Relaxed point defects in Gd2WO6 (P212121)

Each is one defect in a periodic cell, named by the atoms that it adds and removes. Nearby atoms may have rearranged, and its site needn't be the most stable one. Unless it was free, the lattice is the bulk crystal's, which may come from another functional.

One interstitial He atom (Gd16HeO48W8), relaxed in r2SCAN with the lattice free:
73
Lattice="-5.2946 -9.1603 -0.0081 -5.2939 9.1599 0.0011 5.2877 -0.0048 -10.0105" pbc="T T T"
O -1.327 0.818 -9.926
O 3.974 0.836 -9.911
Gd -0.121 -3.643 -9.681
O 0.398 -1.413 -9.735
O 0.394 7.76 -9.697
Gd -0.146 5.533 -9.624
O -4.096 1.019 -9.321
O 1.194 1.018 -9.334
Gd -2.465 2.576 -8.701
Gd 2.811 2.577 -8.721
W -0.225 -0.055 -8.491
W -5.512 -0.04 -8.47
O -1.663 -1.255 -8.198
O -1.663 7.917 -8.189
O -0.927 -5.027 -7.948
O -0.93 4.144 -7.904
O -4.3 -3.322 -7.606
O 0.991 -3.313 -7.639
O -1.009 -7.89 -7.375
O -1.006 1.256 -7.388
O 0.903 -0.456 -7.081
O -4.386 -0.446 -7.065
O -3.647 3.344 -6.804
O 1.648 3.319 -6.78
W 0.196 -4.61 -6.541
W 0.209 4.522 -6.496
Gd -2.844 -2.023 -6.28
Gd -2.834 7.15 -6.279
O -1.215 -3.566 -5.681
O -1.198 5.614 -5.653
Gd 0.101 0.938 -5.357
Gd -5.178 0.95 -5.34
O -0.469 3.149 -5.317
O -5.686 3.178 -5.288
O -4.001 5.42 -5.096
O -3.99 -3.795 -5.05
O -6.632 -0.812 -4.919
O -1.338 -0.832 -4.917
O -3.079 -7.756 -4.711
O -3.057 1.413 -4.695
Gd -2.583 3.654 -4.656
Gd -2.502 -5.547 -4.638
O -3.852 -1.028 -4.329
O 1.451 -1.031 -4.324
Gd -5.494 -2.551 -3.718
Gd -0.187 -2.559 -3.701
W -7.737 0.048 -3.477
W -2.434 0.043 -3.471
O -0.977 1.211 -3.188
O -6.303 1.27 -3.206
He -5.606 -5.542 -3.002
O -1.897 5.173 -2.954
O -1.739 -4.108 -2.924
O -3.471 -5.963 -2.558
O -3.657 3.316 -2.606
O -1.666 -1.275 -2.365
O -6.917 -1.231 -2.364
O -8.88 0.409 -2.069
O -3.566 0.449 -2.066
O -4.343 -3.438 -1.839
O -4.369 5.832 -1.752
W -2.839 -4.551 -1.509
W -2.897 4.652 -1.505
Gd -5.09 -7.168 -1.256
Gd -5.116 2.018 -1.276
O -6.754 -5.581 -0.722
O -6.718 3.583 -0.62
O -7.544 -3.165 -0.277
O -2.274 -3.164 -0.276
Gd -8.06 -0.947 -0.339
Gd -2.757 -0.93 -0.33
O -3.97 -5.417 -0.065
O -3.981 3.767 -0.049

One W vacancy (Gd16O48W7, net moment 2 μB), relaxed in r2SCAN:
71
Lattice="5.2856 -9.1498 0 0 -18.2996 0 -5.2856 0 -10.0153" pbc="T T T"
O -1.276 -17.548 -9.962
O -1.325 -8.292 -9.927
Gd 0.026 -22.007 -9.657
O -4.911 -1.382 -9.679
Gd -0.116 -12.788 -9.597
O -4.768 -10.681 -9.518
O -4.088 -17.249 -9.314
O -4.089 -8.167 -9.328
Gd -2.371 -15.744 -8.906
Gd -2.556 -6.634 -8.649
W -0.246 -9.147 -8.476
W -0.24 -18.373 -8.45
O -1.705 -19.525 -8.197
O -1.7 -10.301 -8.184
O -0.889 -14.22 -7.956
O -1.32 -22.901 -7.798
O -3.735 -13.025 -7.682
O 0.97 -12.506 -7.604
O -1.015 -17.025 -7.414
O -0.963 -7.772 -7.376
O -3.528 -14.253 -7.219
O 0.875 -9.583 -7.06
O 0.86 -18.738 -7.013
O 1.524 -15.135 -6.707
O -1.505 -4.037 -6.62
W 0.135 -13.822 -6.436
Gd -2.959 -1.986 -6.324
Gd -2.879 -11.101 -6.158
O -1.166 -12.594 -5.699
Gd 0.146 -17.204 -5.352
O -0.728 -15.079 -5.335
Gd 0.095 -8.201 -5.294
O 1.361 -12.984 -5.09
O -0.06 -6.035 -5.066
O 1.273 -21.679 -4.925
O -1.345 -19.199 -4.936
O -1.361 -9.976 -4.851
O 2.261 -26.046 -4.75
Gd -2.217 -5.583 -4.783
Gd 2.215 -23.66 -4.719
O 2.362 -16.855 -4.744
O 1.38 -19.088 -4.268
O 1.425 -10.202 -4.333
Gd -0.198 -11.755 -3.721
Gd -0.001 -20.707 -3.474
W 2.882 -9.11 -3.546
W 2.871 -18.208 -3.418
O -0.923 -17.106 -3.231
O 3.594 -13.172 -3.061
O -0.981 -7.885 -3.115
O 3.539 -22.489 -2.918
O 1.736 -14.983 -2.714
O 1.614 -5.783 -2.531
O 3.608 -19.588 -2.371
O 3.644 -10.366 -2.343
O 1.741 -8.708 -2.115
O 1.765 -17.812 -1.986
O 1.003 -12.503 -1.829
W 2.494 -13.668 -1.659
O 1.107 -21.534 -1.636
W 2.517 -22.823 -1.438
Gd 0.183 -16.29 -1.302
Gd 0.255 -7.156 -1.299
O 3.891 -14.743 -0.779
O 3.89 -23.883 -0.535
Gd 2.543 -10.088 -0.359
O 3.233 -21.45 -0.288
Gd 2.503 -19.296 -0.328
O 3.062 -12.341 -0.326
O 1.38 -14.593 -0.182
O 1.368 -5.383 -0.014
